Relaxed surfaces of Tl2NpF6 (C2/c)

Miller indices refer to the conventional cell with roughly a = 7.0 Å, b = 11.9 Å, c = 7.6 Å, beta = 90.3°. A slab's termination, or an adsorbate's site, needn't be the most stable one. Unless it was free, the lattice is the bulk crystal's, which may come from another functional.

A (11-1) slab (36 F, 6 Np and 12 Tl atoms, net moment 18 μB), relaxed in r2SCAN with the first 26 atoms held:
54
Lattice="6.8979 0 0 -3.1734 9.8196 0 0 0 30.1055" pbc="T T F"
F 4.488 3.196 11.729
Tl -1.723 6.196 11.91
F 2.649 1.129 12.265
F -2.272 8.854 12.633
F 2.651 4.851 12.858
F 0.904 2.756 13.225
Tl 2.103 7.508 13.58
F 5.962 0.689 13.762
Np 1.268 0.635 14.109
F -0.194 6.024 14.266
Tl 5.226 3.324 14.442
F -0.28 8.822 14.598
F 2.98 1.726 14.978
F 4.126 6.044 15.127
F -2.685 8.768 15.508
Tl 1.88 4.446 15.664
F 0.402 1.746 15.839
Np -1.06 7.135 15.997
F 1.143 7.081 16.344
Tl 5.003 0.262 16.525
F -0.696 5.014 16.88
F 4.455 2.919 17.248
F -0.694 8.736 17.473
F 4.457 6.642 17.84
Tl 1.931 1.574 18.195
F 2.617 4.574 18.377
F 2.379 6.023 7.705
Tl 4.501 4.559 7.984
F 1.099 8.673 8.684
F -0.634 6.313 8.835
Np 1.416 6.735 9.511
F 3.129 2.164 9.658
Tl -1.386 9.467 9.902
F 3.122 4.978 10.018
F 3.184 7.637 10.401
F 0.605 2.04 10.58
F 0.724 4.909 10.799
Tl 5.254 0.781 11.04
F 0.429 7.724 11.23
Np 2.289 3.275 11.359
Np 4.817 4.495 18.746
F 6.677 0.046 18.876
Tl 1.852 6.99 19.065
F -0.516 2.861 19.307
F -0.397 5.73 19.526
F 3.922 0.134 19.705
F 3.984 2.792 20.088
Tl -1.579 8.123 20.203
F 3.976 5.607 20.448
Np 5.69 1.035 20.595
F 0.842 1.457 21.271
F 2.834 8.917 21.421
Tl 2.605 3.211 22.122
F 4.727 1.747 22.401

A (110) slab (24 F, 4 Np and 8 Tl atoms, net moment 12 μB), relaxed in r2SCAN:
36
Lattice="6.8979 0 0 0.1715 7.5178 0 0 0 25.9719" pbc="T T F"
F 6.558 1.839 7.662
Tl 1.958 7.255 7.996
Tl 2.089 3.452 8.215
F 4.218 5.335 8.167
F 3.81 1.398 8.377
F 6.277 6.997 9.224
F 6.362 3.94 9.522
Np 5.656 1.723 9.59
F 0.982 1.519 9.939
F 2.503 5.799 10.062
F 3.94 3.347 10.195
Np 4.8 5.515 10.239
F 4.255 0.201 10.833
F 5.917 2.187 11.743
F 6.44 5.669 11.708
Tl 1.628 3.556 11.999
Tl 1.838 7.228 12.238
F 3.844 5.328 12.282
Tl 5.232 0.29 13.734
F 3.225 2.19 13.69
Tl 5.441 3.962 13.973
F 1.153 5.33 14.229
F 0.63 1.849 14.264
F 2.814 7.316 15.139
Np 2.27 2.003 15.733
F 3.13 4.17 15.777
F 4.567 1.719 15.91
F 6.087 5.999 16.033
Np 1.414 5.794 16.382
F 0.707 3.578 16.45
F 0.793 0.52 16.748
F 3.26 6.12 17.595
F 2.851 2.183 17.805
Tl 4.98 4.065 17.757
Tl 5.111 0.263 17.976
F 0.511 5.679 18.31

A (110) slab (36 F, 6 Np and 12 Tl atoms, net moment 18 μB), relaxed in r2SCAN:
54
Lattice="6.8979 0 0 0.1715 7.5178 0 0 0 32" pbc="T T F"
F 6.546 1.846 7.664
Tl 1.954 7.236 8.001
Tl 2.097 3.431 8.207
F 4.214 5.302 8.177
F 3.803 1.393 8.372
F 6.259 6.99 9.205
Np 5.651 1.713 9.594
F 6.372 3.928 9.555
F 0.987 1.494 9.919
F 2.496 5.771 10.076
F 3.946 3.331 10.212
Np 4.799 5.506 10.247
F 4.232 0.192 10.816
F 5.939 2.13 11.746
F 6.446 5.72 11.693
Tl 1.612 3.664 11.975
Tl 1.853 7.351 12.19
F 3.863 5.31 12.293
F 3.185 2.16 13.693
Tl 5.235 0.188 13.78
Tl 5.428 3.881 14.024
F 1.106 5.372 14.118
F 0.587 1.695 14.351
F 2.817 7.286 15.123
Np 2.287 1.988 15.731
F 3.069 4.172 15.658
F 4.475 1.712 16.014
F 6.147 6.04 15.986
F 0.655 3.579 16.342
Np 1.438 5.763 16.269
F 0.907 0.466 16.877
F 3.137 6.057 17.649
F 2.619 2.38 17.882
Tl 5.195 3.871 17.976
Tl 5.216 0.046 18.22
F 0.54 5.592 18.307
F 6.759 2.441 19.707
Tl 1.872 0.4 19.81
Tl 2.112 4.087 20.025
F 4.176 2.032 20.307
F 4.684 5.621 20.254
F 6.219 0.042 21.184
Np 5.824 2.246 21.753
F 6.676 4.421 21.788
F 1.229 1.981 21.924
F 2.737 6.257 22.081
F 4.25 3.823 22.445
Np 4.972 6.038 22.406
F 4.364 0.761 22.795
F 6.819 6.359 23.628
F 6.409 2.45 23.824
Tl 1.627 4.321 23.793
Tl 1.771 0.515 23.999
F 4.076 5.905 24.336

A (001) slab (24 F, 4 Np and 8 Tl atoms, net moment 12 μB), relaxed in r2SCAN with the first 14 atoms held:
36
Lattice="6.8979 0 0 -3.345 6.0326 0 0 0 30.2521" pbc="T T F"
F 0.488 1.302 12.974
F 4.403 2.9 12.984
Np 2.199 2.67 13.248
F 3.066 0.63 13.513
F 2.565 4.829 13.523
F 0.574 3.347 14.813
Tl 5.362 1.061 15.09
Tl -1.809 4.971 15.162
F 2.979 2.686 15.439
F 0.988 1.203 16.73
F 0.487 5.403 16.74
Np 1.354 3.363 17.004
F -0.85 3.132 17.269
F 3.065 4.731 17.279
F 1.157 3.074 7.423
Tl -2.074 4.967 7.871
F 0.264 5.21 9.321
F 0.88 0.933 9.391
Np 1.066 3.165 9.502
F 3.012 4.225 9.49
F -1.123 2.922 9.594
F 2.58 2.063 11.081
Tl 5.08 0.831 11.182
Tl -1.801 5.141 11.511
F 0.744 3.757 11.7
F 2.809 2.276 18.552
Tl 5.354 0.892 18.741
Tl -1.527 5.202 19.071
F 0.973 3.969 19.171
F 4.676 3.111 20.658
F 0.541 1.808 20.762
Np 2.487 2.868 20.75
F 3.289 0.823 20.931
F 2.673 5.099 20.861
Tl 5.627 1.066 22.381
F 2.396 2.959 22.829

A (10-1) slab (60 F, 10 Np and 20 Tl atoms, net moment 30 μB), relaxed in r2SCAN:
90
Lattice="10.5022 0 0 0 11.8874 0 0 0 27.8608" pbc="T T F"
F 3.954 0.886 7.439
F 9.205 5.058 7.439
F 8.042 7.877 7.685
F 2.791 9.955 7.685
F 0.426 7.512 7.935
Tl 5.503 7.808 7.859
Tl 0.252 10.023 7.859
F 5.677 10.319 7.935
Np 9.247 6.506 8.909
Np 3.996 11.325 8.909
F 7.071 7.108 10.009
F 1.82 10.723 10.009
F 5.559 0.355 10.132
F 2.84 1.15 10.073
F 8.091 4.794 10.073
F 0.308 5.589 10.132
Tl 7.869 1.946 10.203
Tl 2.618 3.998 10.203
Tl 2.362 7.835 10.241
F 9.637 8.263 10.242
F 4.386 9.568 10.242
Tl 7.614 9.996 10.241
F 4.497 6.176 10.316
F 9.748 11.655 10.316
F 0.231 2.32 10.406
F 5.482 3.623 10.406
Np 1.051 0.535 11.393
Np 6.302 5.409 11.393
F 7.264 0.253 12.464
Tl 4.897 1.858 12.538
F 1.919 2.305 12.467
F 7.17 3.639 12.467
Tl 10.148 4.086 12.538
F 2.013 5.691 12.464
F 7.981 6.253 12.564
F 2.73 11.578 12.564
F 9.813 1.272 12.809
F 4.562 4.672 12.809
F 5.386 7.105 12.777
F 2.8 8.247 12.807
F 8.052 9.584 12.807
F 0.135 10.726 12.777
Tl 10.192 7.839 12.871
Tl 4.941 9.992 12.871
Np 3.49 6.397 13.93
Np 8.741 11.434 13.93
Tl 7.291 7.839 14.99
Tl 2.04 9.992 14.99
F 7.669 1.272 15.051
F 2.418 4.672 15.051
F 1.594 7.105 15.084
F 4.18 8.247 15.054
F 9.431 9.584 15.054
F 6.845 10.726 15.084
Tl 2.084 1.858 15.323
Tl 7.335 4.086 15.323
F 9.502 6.253 15.297
F 4.251 11.578 15.297
F 10.218 0.253 15.397
F 5.061 2.305 15.394
F 10.312 3.639 15.394
F 4.967 5.691 15.397
Np 5.929 0.535 16.468
Np 0.678 5.409 16.468
F 6.749 2.32 17.454
F 1.498 3.623 17.454
F 2.483 6.176 17.545
F 7.734 11.655 17.545
Tl 4.618 7.835 17.62
F 7.846 8.263 17.619
F 2.595 9.568 17.619
Tl 9.869 9.996 17.62
F 1.421 0.355 17.729
Tl 9.614 1.946 17.658
Tl 4.363 3.998 17.658
F 6.672 5.589 17.729
F 4.14 1.15 17.787
F 9.391 4.794 17.787
F 10.412 7.108 17.851
F 5.161 10.723 17.851
Np 8.236 6.506 18.952
Np 2.985 11.325 18.952
F 6.555 7.512 19.926
F 1.304 10.319 19.926
Tl 1.478 7.808 20.002
Tl 6.729 10.023 20.002
F 9.441 7.877 20.176
F 4.19 9.955 20.176
F 3.027 0.886 20.422
F 8.278 5.058 20.422

A (11-2) slab (48 F, 8 Np and 16 Tl atoms, net moment 24 μB), relaxed in r2SCAN with the first 30 atoms held:
72
Lattice="6.8979 0 0 0.3795 14.4609 0 0 0 27.5571" pbc="T T F"
F 4.455 4.94 11.466
Tl 5.003 2.191 11.629
F 0.781 12.379 11.593
Tl 1.881 9.583 11.812
F 2.617 6.869 12.008
Np 2.493 13.691 12.069
Np 4.821 6.928 12.354
F 4.696 13.751 12.415
Tl 5.433 11.036 12.611
Tl 1.931 3.967 12.794
F 6.533 8.24 12.83
F 2.48 1.218 12.957
F 6.446 5.537 13.339
F 3.955 8.534 13.639
F 2.857 11.962 13.583
F 6.533 2.779 13.918
F 1.112 13.812 13.974
F 4.041 5.776 14.218
F 1.11 10.095 14.6
F 3.955 3.073 14.727
Tl 1.658 7.346 14.763
Tl 5.054 0.277 14.946
F 6.17 12.023 15.142
Np 5.666 4.385 15.203
F 0.972 4.445 15.549
Np 1.476 12.083 15.488
Tl 1.708 1.73 15.745
Tl 5.484 9.122 15.928
F 3.188 13.395 15.964
F 6.033 6.373 16.091
F 6.737 9.745 7.266
F 1.551 0.452 7.826
F 5.51 6.959 7.814
F 0.907 3.549 7.888
F 3.871 9.525 8.17
Tl 1.897 11.065 8.314
Tl 5.196 4.365 8.634
Np 5.763 8.78 8.896
F 5.943 1.651 9.004
Np 1.211 1.927 9.266
F 1.045 8.564 9.421
Tl 1.642 5.978 9.633
F 3.065 3.04 9.714
Tl 5.617 13.399 9.749
F 6.154 10.691 9.88
F 2.88 0.375 10.247
F 6.158 6.805 10.435
F 0.37 3.525 10.61
F 4.407 8.621 10.81
F 3.368 12.085 10.771
F 0.476 0.609 11.07
F 3.113 10.704 16.487
F 6.081 2.692 16.747
F 0.601 13.689 16.786
F 3.219 7.788 16.947
F 4.329 4.508 17.122
F 0.709 10.938 17.31
F 4.334 0.622 17.677
F 0.525 8.273 17.843
Tl 5.25 12.375 17.808
Tl 1.947 5.335 17.924
F 2.544 2.749 18.136
Np 2.378 9.386 18.291
F 4.545 9.662 18.553
Np 4.724 2.533 18.661
Tl 5.291 6.948 18.923
Tl 1.692 0.248 19.243
F 6.616 1.788 19.387
F 4.977 4.354 19.743
F 2.683 7.764 19.669
F 2.039 10.861 19.732
F 3.75 1.568 20.291

A (112) slab (48 F, 8 Np and 16 Tl atoms, net moment 24 μB), relaxed in r2SCAN with the first 26 atoms held:
72
Lattice="6.8979 0 0 -0.0364 13.9664 0 0 0 28.1066" pbc="T T F"
Tl 1.414 12.983 11.89
Tl 5.018 5.765 11.955
F 4.28 8.471 12.185
Np 2.077 8.808 12.284
Np 4.613 1.363 12.578
F 2.409 1.7 12.677
Tl 1.672 4.406 12.907
Tl 5.24 11.155 12.971
F 5.994 3.126 13.31
F 6.325 0.358 13.545
F 3.71 13.468 13.452
F 2.443 7.135 13.677
F 0.451 9.079 13.967
F 2.857 9.973 14.14
F 0.865 11.917 14.43
F 3.918 4.728 14.561
F 6.496 5.584 14.654
F 4.249 1.96 14.797
Tl 4.967 7.897 15.135
Tl 1.673 0.679 15.2
F 0.935 3.386 15.43
Np 5.63 3.723 15.528
Np 1.232 10.244 15.823
F 5.926 10.581 15.922
Tl 1.895 6.069 16.216
Tl 5.188 13.287 16.152
F 6.209 12.826 7.463
F 2.852 6.335 7.84
F 3.608 1.171 8.084
F 0.465 8.225 8.095
F 6.308 1.582 8.439
F 0.496 4.59 8.402
Tl 4.811 3.982 8.458
Tl 1.183 11.042 8.563
F 3.538 12.225 8.693
Np 5.031 13.778 8.964
Np 1.242 6.52 9.174
Tl 1.604 2.301 9.548
F 5.896 6.469 9.639
Tl 5.104 9.163 9.594
F 2.544 8.223 10.061
F 6.121 12.225 10.144
F 2.488 5.159 10.377
F 3.657 0.228 10.755
F 6.119 0.831 10.932
F 4.388 3.035 11.132
F 0.353 9.748 11.247
F 0.818 7.006 11.514
F 2.922 10.678 11.458
F 0.387 8.374 16.649
F 2.491 12.047 16.592
F 2.955 9.304 16.86
F 5.855 2.05 16.974
F 4.124 4.255 17.175
F 6.586 4.858 17.352
F 0.82 13.893 17.73
F 4.085 6.827 17.962
F 0.765 10.829 18.046
Tl 5.103 9.889 18.512
F 4.311 12.583 18.468
Tl 1.741 2.785 18.559
Np 2.067 12.532 18.933
Np 5.176 5.274 19.143
F 6.669 6.827 19.413
Tl 2.125 8.01 19.544
Tl 5.432 1.103 19.649
F 2.848 0.496 19.705
F 3.935 3.504 19.668
F 6.635 3.915 20.022
F 2.844 10.827 20.011
F 0.456 12.717 20.266
F 3.997 6.226 20.643

A (11-3) slab (60 F, 10 Np and 20 Tl atoms, net moment 30 μB), relaxed in r2SCAN with the first 36 atoms held:
90
Lattice="6.8979 0 0 -2.9654 19.8644 0 0 0 27.8056" pbc="T T F"
F 1.11 11.334 11.733
Tl 2.088 17.535 11.901
F 4.041 7.009 12.037
F -0.727 13.324 11.963
F -0.365 4.002 12.213
Tl 1.658 8.645 12.327
Np 1.476 13.438 12.295
F 3.188 14.808 12.559
F -0.488 18.602 12.715
F 0.732 0.626 12.809
F 3.955 4.42 12.966
Np 5.666 5.79 13.229
Tl -1.414 10.583 13.197
F 0.61 15.226 13.311
F 3.101 12.219 13.488
Tl 5.054 1.693 13.623
F 0.972 5.904 13.561
F -0.865 7.894 13.792
F -2.235 16.919 14.014
Tl 1.708 3.255 14.183
F 2.825 18.908 14.245
F 0.696 12.594 14.318
F 3.188 9.587 14.494
Tl -1.687 14.23 14.609
Np -1.869 19.022 14.577
F 2.808 0.528 14.84
F 6.03 4.323 14.996
F 4.285 6.21 15.09
F 0.61 10.005 15.247
Np 2.321 11.375 15.51
Tl 2.139 16.168 15.478
F 0.23 0.946 15.593
F 4.525 11.489 15.842
F -0.243 17.803 15.769
Tl 1.71 7.278 15.904
F 2.688 13.478 16.073
F 1.499 15.957 7.35
F 3.841 13.451 7.711
F 0.746 12.947 8.284
F 4.545 9.371 8.395
Tl 2.022 18.749 8.549
Np 2.23 14.475 8.651
F 5.083 6.295 8.857
F 3.168 0.773 9.021
Tl 1.89 10.232 9.069
F 3.434 16.047 9.45
Tl -1.523 11.951 9.487
F 2.618 7.727 9.79
F 0.377 1.235 9.865
Np 4.793 7.988 10.038
Tl 5.105 2.547 10.093
F 0.131 18.166 10.057
F -0.23 9.189 10.224
F 2.843 13.06 10.353
F 1.003 14.917 10.492
F -2.541 18.572 10.746
Np 2.058 0.244 10.867
Tl 1.927 5 11.029
F 3.944 9.785 11.068
F -0.453 6.648 11.241
F 4.328 0.351 11.411
F 2.509 2.341 11.432
Tl -1.463 16.194 11.36
F 4.254 2.607 16.373
F 2.435 4.597 16.395
Tl 5.26 8.619 16.445
F -2.648 18.165 16.564
F -0.146 15.027 16.738
Tl 1.87 19.813 16.776
Np 4.705 4.704 16.938
F -0.56 6.24 17.059
F 2.795 9.896 17.314
F 0.954 11.752 17.452
F 4.028 15.624 17.581
Tl 1.658 2.401 17.713
F 3.666 6.647 17.749
Np -0.995 16.824 17.768
F -0.512 3.713 17.941
F 1.179 17.086 18.015
Tl -1.577 12.862 18.319
F 0.363 8.765 18.356
Tl 1.907 14.581 18.736
F 3.595 4.176 18.784
F -1.285 18.518 18.949
Np 1.568 10.338 19.154
Tl 1.775 6.063 19.256
F -0.747 15.442 19.41
F 3.051 11.866 19.522
F -0.044 11.361 20.094
F 2.298 8.856 20.456
